Relaxed point defects in Al4Mg3HgSe10 (C2)

Each is one defect in a periodic cell, named by the atoms that it adds and removes. Nearby atoms may have rearranged, and its site needn't be the most stable one. Unless it was free, the lattice is the bulk crystal's, which may come from another functional.

One Se vacancy (Al16Hg4Mg12Se39, charge +2), loosely relaxed in r2SCAN:
71
Lattice="-11.6101 0 -0.0169 -5.8085 0 11.7499 -2.9008 13.7494 -5.8834" pbc="T T T"
Se -10.338 12.594 -4.628
Se -4.483 12.584 -4.528
Hg -8.722 11.345 -3.001
Mg -11.624 7.848 -2.882
Mg -5.805 7.928 -2.944
Hg -14.603 11.394 -2.847
Se -10.243 4.154 -1.568
Se -4.386 4.131 -1.522
Se -10.056 9.365 -1.451
Se -13.191 6.536 -1.36
Se -7.334 6.537 -1.406
Se -4.286 9.38 -1.404
Se -12.917 12.613 -1.368
Se -7.173 12.599 -1.386
Mg -11.598 10.912 -0.063
Mg -5.889 10.886 -0.056
Mg -8.734 2.747 -0.002
Mg -2.86 2.659 -0.002
Al -11.624 5.321 0.006
Al -5.781 5.338 0.002
Al -8.714 7.932 -0.043
Al -14.525 7.993 -0.001
Se -10.207 12.644 1.297
Se -10.059 6.549 1.375
Se -4.249 6.572 1.402
Se -7.348 9.318 1.416
Se -13.122 9.384 1.4
Se -16.096 12.462 1.366
Se -10.234 1.276 1.495
Se -4.429 1.298 1.535
Se -12.969 4.089 1.535
Se -7.158 4.117 1.518
Hg -9.267 10.746 2.66
Al -8.727 0.044 2.899
Al -2.924 0.042 2.921
Al -11.608 2.659 2.908
Al -5.814 2.684 2.91
Mg -11.666 7.837 2.915
Hg -14.396 11.296 2.941
Mg -5.799 7.883 2.964
Se -13.007 1.281 4.293
Se -7.196 1.281 4.28
Se -10.257 4.092 4.304
Se -4.475 4.142 4.288
Se -15.847 9.356 4.427
Se -13.187 6.488 4.476
Se -7.366 6.536 4.487
Se -12.888 12.606 4.516
Se -10.149 9.255 4.564
Mg -8.707 2.687 5.832
Mg -14.511 2.771 5.753
Al -11.605 5.297 5.858
Al -5.81 5.317 5.875
Al -14.5 7.927 5.854
Al -8.668 7.887 5.936
Mg -11.651 10.901 5.925
Mg -17.142 10.491 6.276
Se -15.887 6.558 7.245
Se -10.085 6.517 7.278
Se -13.188 9.352 7.287
Se -10.188 1.296 7.446
Se -4.426 1.319 7.377
Se -12.95 4.066 7.406
Se -7.167 4.089 7.404
Se -19.038 9.316 7.398
Al -14.145 0.466 8.394
Al -8.66 0.05 8.821
Al -11.518 2.736 8.819
Al -5.797 2.731 8.83
Se -12.954 1.309 10.196
Se -7.103 1.26 10.194

One Se vacancy (Al16Hg4Mg12Se39, charge -2), relaxed in r2SCAN:
71
Lattice="-11.6101 0 -0.0169 -5.8085 0 11.7499 -2.9008 13.7494 -5.8834" pbc="T T T"
Se -10.427 12.552 -4.707
Se -4.489 12.481 -4.558
Mg -11.643 8.075 -3.056
Mg -5.847 7.938 -2.991
Hg -14.44 11.236 -3.025
Hg -8.819 11.462 -3.009
Al -11.635 13.732 -3.039
Al -5.781 13.696 -2.97
Se -10.258 4.089 -1.571
Se -4.353 4.189 -1.559
Se -13.132 6.62 -1.469
Se -10.058 9.367 -1.458
Se -7.338 6.526 -1.407
Se -4.294 9.367 -1.448
Se -12.894 12.524 -1.412
Se -7.11 12.543 -1.383
Al -11.621 5.338 -0.078
Al -14.513 7.998 -0.06
Mg -8.643 2.725 -0.03
Mg -2.915 2.67 -0.019
Al -5.755 5.348 -0.018
Al -8.699 7.975 -0.03
Mg -11.495 10.932 0.042
Mg -5.86 10.838 0.057
Se -10.08 6.521 1.322
Se -13.132 9.357 1.348
Se -4.249 6.599 1.38
Se -7.448 9.36 1.426
Se -16.169 12.542 1.384
Se -10.223 1.335 1.508
Se -12.987 4.126 1.482
Se -7.094 4.128 1.547
Se -10.172 12.47 1.49
Se -4.394 1.262 1.564
Al -11.632 2.701 2.891
Al -5.774 2.656 2.939
Mg -11.669 7.85 2.888
Mg -5.873 7.961 2.901
Hg -14.508 11.292 2.872
Al -11.575 13.665 2.901
Al -17.291 13.466 3.403
Hg -8.332 11.669 3.674
Se -12.994 1.268 4.245
Se -7.226 1.258 4.234
Se -10.279 4.097 4.324
Se -4.413 3.97 4.436
Se -10.142 9.205 4.388
Se -15.972 9.42 4.409
Se -13.244 6.538 4.474
Se -7.333 6.492 4.502
Se -12.941 12.518 4.502
Mg -17.74 11.33 5.298
Al -11.667 5.325 5.847
Al -8.755 7.948 5.826
Al -14.6 8.027 5.822
Mg -11.598 10.782 5.778
Mg -8.71 2.625 5.853
Al -5.796 5.272 5.895
Mg -14.518 2.46 6.001
Se -18.941 9.462 7.053
Se -10.095 6.525 7.245
Se -15.907 6.582 7.239
Se -13.213 9.377 7.251
Se -7.124 3.988 7.412
Se -12.975 4.065 7.388
Se -10.189 1.291 7.471
Se -15.885 1.109 7.722
Al -5.769 2.569 8.848
Al -11.546 2.738 8.821
Se -7.219 1.242 10.217
Se -12.831 1.406 10.262

One Se vacancy (Al16Hg4Mg12Se39, charge +1, atomic moments summing to 0.5 μB), relaxed in r2SCAN:
71
Lattice="-11.6101 0 -0.0169 -5.8085 0 11.7499 -2.9008 13.7494 -5.8834" pbc="T T T"
Se -10.368 12.557 -4.645
Se -4.478 12.539 -4.516
Mg -5.813 7.916 -2.963
Hg -8.748 11.294 -3.03
Al -5.834 13.742 -2.967
Mg -11.63 7.877 -2.924
Hg -14.562 11.388 -2.828
Se -10.256 4.134 -1.568
Se -4.435 4.081 -1.536
Se -10.061 9.345 -1.458
Se -13.184 6.534 -1.376
Se -7.345 6.538 -1.406
Se -4.279 9.358 -1.42
Se -7.186 12.546 -1.406
Se -12.864 12.563 -1.327
Mg -5.917 10.813 -0.054
Mg -8.755 2.717 -0.001
Mg -2.883 2.659 0.002
Al -11.627 5.324 0.003
Al -5.801 5.325 -0.014
Al -14.526 7.979 -0.006
Al -8.704 7.956 -0.017
Mg -11.51 10.877 0.035
Se -10.07 6.545 1.369
Se -4.262 6.548 1.385
Se -13.136 9.372 1.402
Se -7.409 9.361 1.425
Se -16.12 12.423 1.358
Se -10.177 12.568 1.427
Se -10.239 1.255 1.524
Se -4.43 1.279 1.542
Se -12.977 4.081 1.53
Se -7.172 4.094 1.508
Al -8.723 -0.001 2.905
Al -11.625 2.65 2.913
Al -5.815 2.679 2.905
Mg -11.574 7.943 2.939
Mg -5.862 7.909 2.888
Hg -14.404 11.279 2.962
Hg -8.428 11.556 3.193
Se -13.024 1.256 4.283
Se -7.198 1.268 4.259
Se -10.263 4.062 4.314
Se -4.473 4.129 4.29
Se -15.895 9.348 4.404
Se -10.016 9.387 4.444
Se -13.151 6.544 4.457
Se -7.374 6.55 4.488
Se -12.907 12.595 4.548
Mg -8.717 2.638 5.844
Mg -14.515 2.743 5.761
Al -11.617 5.3 5.847
Al -14.523 7.945 5.836
Al -5.831 5.318 5.856
Al -8.747 7.946 5.872
Mg -11.591 10.844 5.86
Mg -17.347 10.605 6.071
Se -15.893 6.547 7.223
Se -10.089 6.516 7.252
Se -13.178 9.35 7.255
Se -4.465 1.32 7.365
Se -12.976 4.068 7.39
Se -7.185 4.079 7.391
Se -19.056 9.314 7.366
Se -10.206 1.262 7.463
Al -14.275 0.332 8.436
Al -8.662 0.003 8.827
Al -11.577 2.694 8.795
Al -5.826 2.722 8.828
Se -13.028 1.27 10.17
Se -7.136 1.269 10.205

One Se vacancy (Al16Hg4Mg12Se39, charge -1, atomic moments summing to 0.4 μB), loosely relaxed in r2SCAN:
71
Lattice="-11.6101 0 -0.0169 -5.8085 0 11.7499 -2.9008 13.7494 -5.8834" pbc="T T T"
Se -10.448 12.488 -4.668
Se -4.461 12.496 -4.519
Hg -8.781 11.3 -3.085
Mg -5.824 7.926 -2.973
Al -11.626 13.718 -2.997
Al -5.825 13.703 -2.983
Mg -11.599 7.903 -2.929
Hg -14.506 11.319 -2.853
Se -4.469 4.032 -1.55
Se -10.275 4.123 -1.574
Se -7.347 6.549 -1.403
Se -13.177 6.552 -1.381
Se -10.055 9.361 -1.439
Se -4.292 9.351 -1.414
Se -7.183 12.497 -1.447
Se -12.835 12.532 -1.325
Mg -8.727 2.664 -0.068
Mg -2.884 2.649 -0.02
Al -11.619 5.336 -0.008
Al -5.802 5.313 -0.03
Al -14.51 8.001 0.004
Al -8.677 7.993 0.007
Mg -5.907 10.815 0.001
Mg -11.406 10.948 0.141
Se -16.14 12.553 1.246
Se -10.078 6.561 1.365
Se -4.282 6.563 1.37
Se -13.152 9.412 1.402
Se -10.233 1.258 1.515
Se -4.42 1.267 1.54
Se -12.974 4.083 1.514
Se -7.178 4.068 1.484
Se -7.448 9.407 1.46
Se -10.013 12.3 1.753
Al -11.624 2.646 2.894
Al -5.818 2.665 2.899
Mg -11.57 7.996 2.947
Mg -5.874 7.971 2.883
Hg -14.531 11.413 2.903
Al -11.491 13.631 2.955
Hg -7.63 11.972 3.87
Se -7.203 1.247 4.247
Se -13.028 1.256 4.251
Se -10.269 4.047 4.318
Se -4.484 4.134 4.268
Se -13.157 6.559 4.447
Se -15.922 9.389 4.414
Se -9.979 9.386 4.406
Se -7.371 6.564 4.479
Se -12.954 12.58 4.557
Mg -14.512 2.735 5.763
Al -11.627 5.307 5.84
Al -5.84 5.328 5.84
Al -14.547 7.981 5.81
Mg -17.676 10.758 5.804
Mg -11.566 10.823 5.784
Mg -8.714 2.613 5.856
Al -8.779 7.961 5.86
Se -15.884 6.546 7.204
Se -10.104 6.515 7.249
Se -13.168 9.357 7.229
Se -4.507 1.418 7.261
Se -12.95 4.038 7.368
Se -7.217 4.119 7.379
Se -19.042 9.272 7.368
Se -10.137 1.208 7.488
Al -14.69 0.037 8.606
Al -11.616 2.588 8.783
Al -5.832 2.717 8.767
Se -13.132 1.223 10.064
Se -7.13 1.286 10.19

One Mg vacancy (Al16Hg4Mg11Se40, charge -2), relaxed in r2SCAN:
71
Lattice="-11.6101 0 -0.0169 -5.8085 0 11.7499 -2.9008 13.7494 -5.8834" pbc="T T T"
Se -4.521 12.531 -4.542
Se -10.272 12.569 -4.534
Mg -5.794 7.944 -2.968
Hg -14.513 11.331 -2.957
Al -11.598 13.748 -2.953
Al -5.813 13.747 -2.954
Mg -11.622 7.946 -2.941
Hg -8.709 11.255 -2.947
Se -10.281 4.105 -1.55
Se -4.444 4.082 -1.536
Se -13.168 6.562 -1.412
Se -7.326 6.562 -1.413
Se -10.055 9.361 -1.438
Se -4.275 9.391 -1.433
Se -12.889 12.531 -1.364
Se -7.137 12.569 -1.37
Mg -8.727 2.709 -0.019
Mg -2.872 2.685 -0.002
Al -5.798 5.344 -0.019
Al -11.572 5.411 0.02
Al -8.734 7.916 0.012
Al -14.489 8.028 -0.017
Mg -5.825 10.883 0.013
Mg -11.615 10.81 0.061
Se -16.082 12.548 1.345
Se -10.098 6.617 1.382
Se -4.27 6.582 1.356
Se -13.08 9.24 1.427
Se -7.359 9.356 1.4
Se -10.245 12.514 1.384
Se -12.958 4.108 1.505
Se -7.159 4.111 1.52
Se -10.208 1.3 1.576
Se -4.407 1.307 1.567
Hg -14.375 11.126 2.723
Al -11.61 2.717 2.923
Al -5.804 2.702 2.932
Mg -5.806 7.951 2.931
Al -17.415 13.728 2.913
Al -11.611 13.702 2.922
Hg -8.849 11.125 3.13
Se -13.011 1.298 4.269
Se -7.201 1.305 4.296
Se -10.263 4.114 4.338
Se -4.449 4.117 4.339
Se -10.147 9.234 4.418
Se -15.864 9.355 4.447
Se -13.118 6.622 4.466
Se -7.339 6.581 4.509
Se -18.745 12.547 4.482
Se -12.976 12.515 4.462
Al -11.648 5.411 5.827
Al -14.485 7.918 5.836
Mg -11.606 10.811 5.785
Mg -17.395 10.884 5.835
Mg -14.495 2.708 5.859
Mg -8.739 2.687 5.86
Al -5.81 5.345 5.884
Al -8.733 8.028 5.863
Se -15.892 6.564 7.262
Se -10.05 6.561 7.261
Se -18.95 9.394 7.278
Se -13.169 9.366 7.285
Se -10.208 1.279 7.45
Se -4.397 1.299 7.446
Se -12.94 4.101 7.391
Se -7.166 4.078 7.395
Al -11.613 2.677 8.8
Al -5.807 2.676 8.814
Se -13.023 1.298 10.166
Se -7.21 1.275 10.163

One Mg vacancy (Al16Hg4Mg11Se40, charge -1, atomic moments summing to 0.6 μB), relaxed in r2SCAN:
71
Lattice="-11.6101 0 -0.0169 -5.8085 0 11.7499 -2.9008 13.7494 -5.8834" pbc="T T T"
Se -4.521 12.539 -4.542
Se -10.28 12.568 -4.536
Mg -11.622 7.941 -2.96
Mg -5.791 7.935 -2.952
Hg -14.514 11.343 -2.958
Hg -8.704 11.278 -2.953
Se -10.264 4.105 -1.536
Se -4.457 4.085 -1.54
Se -10.058 9.362 -1.451
Se -13.176 6.552 -1.437
Se -7.345 6.552 -1.41
Se -4.263 9.386 -1.433
Se -12.896 12.54 -1.361
Se -7.134 12.572 -1.367
Mg -8.713 2.678 -0.018
Mg -2.884 2.693 -0.002
Al -5.805 5.341 -0.017
Al -11.611 5.384 -0.008
Al -14.492 8.005 -0.027
Al -8.71 7.954 -0.012
Mg -11.606 10.826 0.038
Mg -5.823 10.875 0.003
Se -16.067 12.523 1.342
Se -4.269 6.573 1.358
Se -10.178 6.703 1.366
Se -13.059 9.225 1.409
Se -7.362 9.358 1.409
Se -10.246 12.519 1.387
Se -12.96 4.11 1.519
Se -7.185 4.13 1.524
Se -10.212 1.289 1.568
Se -4.42 1.318 1.564
Hg -14.361 11.128 2.748
Al -8.698 0.004 2.933
Al -2.918 0.005 2.927
Al -11.608 2.698 2.923
Al -5.809 2.715 2.935
Mg -5.805 7.942 2.932
Al -17.412 13.704 2.912
Al -11.608 13.726 2.923
Hg -8.865 11.131 3.121
Se -13.014 1.293 4.274
Se -7.197 1.312 4.296
Se -10.258 4.115 4.323
Se -4.437 4.132 4.337
Se -10.164 9.217 4.427
Se -15.858 9.352 4.439
Se -7.34 6.574 4.507
Se -13.045 6.696 4.477
Se -18.752 12.525 4.483
Se -12.963 12.512 4.46
Al -11.613 5.387 5.85
Mg -11.606 10.815 5.808
Mg -17.396 10.873 5.84
Mg -14.509 2.688 5.859
Mg -8.73 2.69 5.862
Al -5.808 5.342 5.884
Al -14.503 7.944 5.857
Al -8.731 8.008 5.87
Se -15.876 6.551 7.259
Se -10.04 6.55 7.28
Se -18.962 9.392 7.276
Se -13.165 9.361 7.298
Se -10.211 1.283 7.443
Se -12.952 4.102 7.379
Se -7.154 4.076 7.4
Se -4.393 1.288 7.459
Al -11.618 2.674 8.795
Al -5.802 2.673 8.823
Se -13.017 1.28 10.159
Se -7.207 1.281 10.177

One Hg vacancy (Al16Hg3Mg12Se40, charge -2), relaxed in r2SCAN:
71
Lattice="-11.6101 0 -0.0169 -5.8085 0 11.7499 -2.9008 13.7494 -5.8834" pbc="T T T"
Se -10.274 12.568 -4.567
Se -4.345 12.405 -4.341
Mg -11.69 8.008 -2.994
Hg -8.709 11.335 -2.952
Al -5.733 13.632 -2.995
Mg -5.724 8.007 -2.915
Al -11.682 13.627 -2.914
Se -10.255 4.097 -1.553
Se -13.068 12.392 -1.574
Se -4.442 4.079 -1.528
Se -4.139 9.42 -1.492
Se -13.149 6.557 -1.396
Se -7.314 6.583 -1.399
Se -10.075 9.363 -1.435
Se -7.135 12.565 -1.344
Al -14.55 8.008 -0.054
Mg -5.738 10.839 -0.111
Mg -11.703 10.96 -0.122
Mg -2.898 2.627 0.023
Mg -8.714 2.666 0.003
Al -11.614 5.333 -0.021
Al -5.798 5.33 -0.004
Al -8.706 7.99 -0.025
Se -16.108 12.543 1.323
Se -10.307 12.538 1.331
Se -10.061 6.561 1.366
Se -4.261 6.565 1.38
Se -13.149 9.361 1.392
Se -7.332 9.379 1.38
Se -12.956 4.086 1.511
Se -7.152 4.094 1.522
Se -10.197 1.292 1.565
Se -4.391 1.268 1.6
Al -11.611 2.643 2.923
Al -5.808 2.647 2.932
Mg -11.611 7.953 2.92
Mg -5.806 7.951 2.93
Hg -14.486 11.315 2.892
Al -17.416 13.723 2.913
Al -11.611 13.731 2.922
Hg -8.741 11.312 2.955
Se -13.026 1.292 4.28
Se -7.224 1.263 4.262
Se -10.266 4.089 4.331
Se -4.461 4.095 4.339
Se -13.157 6.562 4.482
Se -7.351 6.563 4.48
Se -15.889 9.376 4.463
Se -10.073 9.357 4.453
Se -18.722 12.539 4.501
Se -12.913 12.535 4.511
Mg -8.716 2.628 5.836
Mg -14.509 2.666 5.841
Al -11.606 5.332 5.867
Al -5.813 5.333 5.866
Al -14.515 7.99 5.872
Al -8.669 8.006 5.899
Mg -17.481 10.839 5.954
Mg -11.516 10.96 5.967
Se -15.905 6.583 7.247
Se -10.07 6.556 7.241
Se -19.083 9.422 7.334
Se -13.146 9.366 7.279
Se -10.224 1.276 7.443
Se -12.966 4.093 7.397
Se -7.169 4.077 7.386
Se -4.406 1.29 7.454
Al -11.61 2.673 8.805
Al -5.812 2.675 8.809
Se -13.015 1.286 10.161
Se -7.196 1.275 10.17

One Hg vacancy (Al16Hg3Mg12Se40, charge -1, atomic moments summing to 0.6 μB), relaxed in r2SCAN:
71
Lattice="-11.6101 0 -0.0169 -5.8085 0 11.7499 -2.9008 13.7494 -5.8834" pbc="T T T"
Se -10.308 12.545 -4.55
Se -4.293 12.487 -4.358
Mg -11.689 7.98 -3.01
Hg -8.709 11.322 -2.95
Al -11.676 13.697 -2.957
Al -5.739 13.698 -2.952
Mg -5.725 7.981 -2.899
Se -10.254 4.1 -1.559
Se -13.124 12.48 -1.555
Se -4.454 4.084 -1.54
Se -10.089 9.364 -1.451
Se -4.141 9.42 -1.492
Se -13.152 6.557 -1.397
Se -7.331 6.575 -1.4
Se -7.103 12.544 -1.358
Al -14.555 7.998 -0.054
Mg -5.72 10.827 -0.079
Mg -11.724 10.917 -0.129
Mg -8.705 2.676 -0.024
Mg -2.905 2.66 0.005
Al -11.615 5.335 -0.024
Al -5.807 5.328 -0.005
Al -8.715 7.988 -0.028
Se -16.081 12.532 1.344
Se -10.338 12.535 1.306
Se -10.064 6.562 1.363
Se -4.265 6.558 1.378
Se -13.16 9.36 1.394
Se -7.336 9.374 1.376
Se -10.214 1.316 1.546
Se -12.967 4.098 1.512
Se -7.151 4.075 1.523
Se -4.383 1.255 1.587
Al -5.806 2.641 2.932
Al -11.612 2.681 2.923
Mg -11.611 7.949 2.921
Mg -5.807 7.94 2.929
Hg -14.483 11.29 2.94
Hg -8.742 11.289 2.908
Al -17.416 13.715 2.913
Al -11.61 13.732 2.922
Se -13.008 1.311 4.298
Se -7.231 1.252 4.273
Se -10.255 4.101 4.331
Se -4.459 4.078 4.337
Se -13.156 6.563 4.484
Se -7.347 6.558 4.484
Se -15.886 9.371 4.466
Se -10.062 9.358 4.451
Se -18.749 12.528 4.482
Se -12.883 12.534 4.537
Mg -14.516 2.675 5.864
Mg -8.707 2.66 5.853
Al -11.606 5.334 5.87
Al -5.805 5.329 5.866
Al -14.506 7.988 5.875
Al -8.666 7.997 5.901
Mg -17.498 10.826 5.923
Mg -11.498 10.916 5.972
Se -15.889 6.573 7.245
Se -10.067 6.555 7.244
Se -19.081 9.422 7.336
Se -13.135 9.369 7.295
Se -10.219 1.27 7.433
Se -12.967 4.095 7.401
Se -7.157 4.081 7.398
Se -4.409 1.273 7.452
Al -11.618 2.666 8.799
Al -5.802 2.667 8.814
Se -13.009 1.269 10.161
Se -7.2 1.268 10.18

One Al vacancy (Al15Hg4Mg12Se40, charge -3), relaxed in r2SCAN:
71
Lattice="-11.6101 0 -0.0169 -5.8085 0 11.7499 -2.9008 13.7494 -5.8834" pbc="T T T"
Se -4.456 12.491 -4.477
Se -10.307 12.601 -4.516
Hg -14.176 11.119 -3.178
Mg -5.758 7.856 -3.019
Mg -11.615 8.013 -3.026
Hg -8.713 11.267 -2.976
Al -5.771 13.698 -2.953
Se -10.248 4.086 -1.532
Se -4.471 4.07 -1.531
Se -4.265 9.369 -1.46
Se -13.126 6.584 -1.411
Se -7.355 6.571 -1.378
Se -10.066 9.373 -1.393
Se -7.127 12.543 -1.366
Se -12.981 12.61 -1.371
Al -14.537 7.993 -0.064
Mg -8.69 2.655 -0.019
Mg -2.922 2.655 -0.003
Al -5.804 5.341 -0.011
Al -11.609 5.352 -0.018
Al -8.684 7.992 0.03
Mg -5.805 10.831 -0.009
Mg -11.611 10.95 -0.018
Se -16.088 12.542 1.329
Se -10.235 12.608 1.333
Se -10.095 6.585 1.379
Se -4.254 6.569 1.36
Se -13.16 9.378 1.358
Se -7.348 9.37 1.442
Se -12.972 4.084 1.493
Se -7.139 4.07 1.507
Se -10.214 1.306 1.563
Se -4.401 1.265 1.588
Al -11.616 2.692 2.934
Al -17.445 13.695 2.916
Al -8.716 0.034 2.967
Al -5.775 2.691 2.952
Mg -5.855 7.852 2.997
Mg -11.611 8.016 2.985
Hg -14.515 11.269 2.955
Hg -9.045 11.121 3.15
Se -12.983 1.251 4.274
Se -7.223 1.356 4.319
Se -4.368 4.025 4.35
Se -10.34 4.139 4.335
Se -15.881 9.391 4.44
Se -18.761 12.49 4.441
Se -13.194 6.571 4.473
Se -7.285 6.559 4.526
Se -10.099 9.25 4.543
Se -12.909 12.604 4.479
Al -5.768 5.398 5.772
Mg -11.552 10.856 5.796
Mg -14.513 2.581 5.856
Mg -8.708 2.845 5.863
Al -14.513 8.002 5.858
Mg -17.476 10.854 5.92
Al -11.642 5.4 5.962
Se -15.83 6.572 7.247
Se -10.128 6.56 7.215
Se -18.937 9.251 7.169
Se -13.151 9.398 7.274
Se -10.191 1.356 7.412
Se -13.047 4.023 7.378
Se -7.077 4.136 7.392
Se -4.432 1.252 7.46
Al -8.698 0.034 8.761
Al -11.643 2.689 8.777
Al -5.803 2.69 8.797
Se -13.016 1.263 10.144
Se -7.203 1.304 10.169

One interstitial Se atom (Al16Hg4Mg12Se41, charge -2), loosely relaxed in r2SCAN:
73
Lattice="-11.6101 0 -0.0169 -5.8085 0 11.7499 -2.9008 13.7494 -5.8834" pbc="T T T"
Se -4.637 13.406 -4.82
Se -10.28 12.588 -4.517
Se -4.369 10.039 -4.185
Hg -8.62 11.172 -3.117
Mg -5.666 8.141 -2.953
Mg -11.496 7.757 -2.886
Hg -14.336 11.304 -2.9
Se -10.241 4.051 -1.612
Se -7.063 12.4 -1.46
Se -4.368 3.861 -1.396
Se -7.192 6.572 -1.414
Se -10.002 9.28 -1.443
Se -13.166 6.483 -1.341
Se -12.911 12.591 -1.326
Se -4.18 9.22 -1.028
Mg -11.597 10.758 -0.057
Mg -8.707 2.679 -0.016
Al -11.636 5.189 -0.049
Al -5.732 5.231 -0.001
Al -8.664 7.871 -0.033
Mg -5.793 10.799 0.062
Mg -2.74 2.05 0.175
Al -14.473 7.805 0.206
Se -10.27 12.502 1.218
Se -10.075 6.442 1.303
Se -16.104 12.56 1.308
Se -12.991 3.919 1.448
Se -7.383 9.284 1.417
Se -7.268 4.187 1.528
Se -4.236 6.349 1.531
Se -13.044 9.268 1.479
Se -10.161 1.305 1.617
Se -4.678 1.357 1.725
Hg -14.491 11.218 2.829
Al -3.011 0.132 2.937
Mg -11.535 7.793 2.947
Mg -5.906 7.786 2.926
Hg -8.741 11.264 2.892
Al -8.657 0.03 2.97
Al -11.639 2.651 2.959
Al -5.968 2.807 3.011
Se -10.304 4.141 4.311
Se -15.913 9.302 4.284
Se -10.115 9.382 4.295
Se -13.084 1.35 4.355
Se -7.257 1.35 4.402
Se -4.577 4.175 4.387
Se -18.734 12.526 4.447
Se -12.967 12.637 4.356
Se -13.177 6.475 4.455
Se -7.503 6.721 4.619
Al -14.62 7.92 5.768
Mg -17.313 10.877 5.792
Mg -11.474 11.213 5.804
Mg -14.529 2.826 5.866
Mg -8.782 2.788 5.889
Al -11.622 5.349 5.908
Al -5.943 5.445 5.87
Al -8.877 8.328 6.157
Se -13.267 9.324 7.071
Se -15.833 6.435 7.208
Se -10.279 1.305 7.35
Se -4.381 1.293 7.337
Se -10.079 6.511 7.29
Se -18.54 9.274 7.292
Se -7.221 4.169 7.425
Se -12.944 4.109 7.462
Al -8.715 0.001 8.624
Al -5.782 2.708 8.655
Al -14.532 0.006 8.756
Al -11.58 2.668 8.84
Se -7.149 1.262 9.899
Se -13.045 1.276 10.149

One interstitial Se atom (Al16Hg4Mg12Se41, charge -1, atomic moments summing to 0.7 μB), relaxed in r2SCAN:
73
Lattice="-11.6101 0 -0.0169 -5.8085 0 11.7499 -2.9008 13.7494 -5.8834" pbc="T T T"
Se -4.459 13.167 -4.734
Se -10.254 12.583 -4.536
Hg -14.504 11.647 -3.17
Hg -8.633 11.221 -3.058
Mg -11.59 7.865 -2.888
Mg -5.632 7.95 -2.851
Se -10.24 4.051 -1.598
Se -4.441 4.019 -1.493
Se -7.025 12.441 -1.461
Se -7.273 6.543 -1.388
Se -10.029 9.324 -1.436
Se -12.932 12.55 -1.402
Se -13.16 6.511 -1.326
Se -4.137 9.252 -1.079
Mg -2.888 2.519 0.01
Mg -8.692 2.687 -0.022
Al -11.601 5.236 -0.042
Al -5.778 5.284 0.033
Al -8.688 7.917 -0.021
Mg -11.649 10.778 -0.046
Mg -5.746 10.819 0.041
Al -14.477 7.843 0.214
Se -10.333 12.538 1.243
Se -10.042 6.456 1.326
Se -16.081 12.563 1.343
Se -7.347 9.315 1.395
Se -12.954 3.993 1.481
Se -4.254 6.387 1.537
Se -13.064 9.285 1.515
Se -10.14 1.306 1.595
Se -4.522 1.344 1.62
Se -7.22 4.131 1.552
Hg -8.699 11.302 2.805
Al -2.927 0.111 2.921
Al -11.613 2.641 2.942
Mg -11.554 7.781 2.939
Hg -14.497 11.232 2.893
Al -8.645 0.018 2.959
Al -5.876 2.738 2.977
Mg -5.892 7.831 2.957
Se -10.054 9.35 4.213
Se -13.044 1.332 4.345
Se -10.281 4.1 4.309
Se -7.187 1.3 4.367
Se -4.537 4.137 4.389
Se -15.898 9.312 4.36
Se -12.96 12.623 4.444
Se -13.176 6.469 4.47
Se -18.758 12.53 4.454
Se -7.469 6.67 4.611
Mg -11.428 11.078 5.719
Al -14.569 7.915 5.805
Mg -17.344 10.894 5.804
Mg -14.555 2.739 5.875
Mg -8.74 2.727 5.867
Al -11.635 5.279 5.891
Al -5.914 5.396 5.885
Al -8.927 8.187 6.061
Se -15.893 6.518 7.242
Se -13.216 9.306 7.172
Se -10.066 6.385 7.275
Se -18.758 9.369 7.285
Se -10.269 1.306 7.379
Se -4.416 1.254 7.392
Se -13.001 4.084 7.44
Se -7.202 4.111 7.428
Se -10.272 9.798 7.537
Al -8.741 0.009 8.702
Al -5.799 2.673 8.73
Al -14.523 0.001 8.787
Al -11.624 2.667 8.813
Se -7.213 1.282 10.04
Se -13.02 1.269 10.172

One interstitial Mg atom (Al16Hg4Mg13Se40, charge +2), loosely relaxed in r2SCAN:
73
Lattice="-11.6101 0 -0.0169 -5.8085 0 11.7499 -2.9008 13.7494 -5.8834" pbc="T T T"
Mg -8.679 13.73 -5.882
Se -4.46 12.553 -4.533
Se -10.284 12.391 -4.416
Mg -11.609 7.887 -2.954
Mg -5.765 7.876 -2.917
Hg -14.495 11.269 -2.941
Al -5.735 13.701 -2.908
Hg -8.583 11.077 -2.804
Se -10.253 4.121 -1.56
Se -4.424 4.103 -1.531
Se -13.151 6.533 -1.393
Se -7.34 6.537 -1.375
Se -10.082 9.316 -1.395
Se -4.254 9.361 -1.41
Se -12.918 12.562 -1.37
Se -7.132 12.598 -1.342
Mg -8.783 2.774 0.05
Mg -2.786 2.78 -0.04
Al -11.592 5.343 0
Al -5.788 5.333 0.005
Al -14.504 7.955 -0.022
Al -8.679 7.955 0.022
Mg -11.591 10.892 0.002
Mg -5.79 10.89 0.004
Se -16.052 12.595 1.336
Se -10.034 6.537 1.394
Se -4.235 6.537 1.389
Se -13.109 9.321 1.396
Se -7.324 9.365 1.424
Se -10.249 12.564 1.357
Se -7.152 4.103 1.541
Se -10.208 1.263 1.553
Se -4.323 1.38 1.601
Se -12.927 4.117 1.56
Hg -14.63 11.062 2.813
Al -11.584 2.671 2.944
Mg -11.581 7.89 2.95
Mg -5.814 7.874 2.928
Al -17.45 13.699 2.901
Al -8.713 0.043 2.965
Al -5.834 2.739 2.989
Hg -8.7 11.262 2.951
Se -12.987 1.281 4.307
Se -7.156 1.262 4.31
Se -10.221 4.077 4.336
Se -4.426 4.108 4.346
Se -12.897 12.383 4.403
Se -13.135 6.524 4.486
Se -7.339 6.521 4.504
Se -15.871 9.295 4.462
Se -10.036 9.332 4.46
Se -18.722 12.55 4.527
Mg -17.451 10.794 5.821
Mg -14.497 2.68 5.871
Mg -8.69 2.664 5.878
Al -11.58 5.307 5.868
Al -5.797 5.307 5.897
Al -14.494 7.906 5.88
Al -8.689 7.934 5.885
Mg -11.544 10.794 5.932
Se -15.855 6.52 7.269
Se -10.041 6.521 7.265
Se -18.96 9.339 7.293
Se -13.127 9.305 7.294
Se -12.956 4.104 7.412
Se -7.159 4.071 7.423
Se -10.219 1.264 7.455
Se -4.395 1.286 7.459
Al -8.661 0.035 8.791
Al -11.55 2.737 8.77
Al -5.797 2.673 8.825
Se -7.176 1.261 10.209
Se -13.054 1.373 10.161
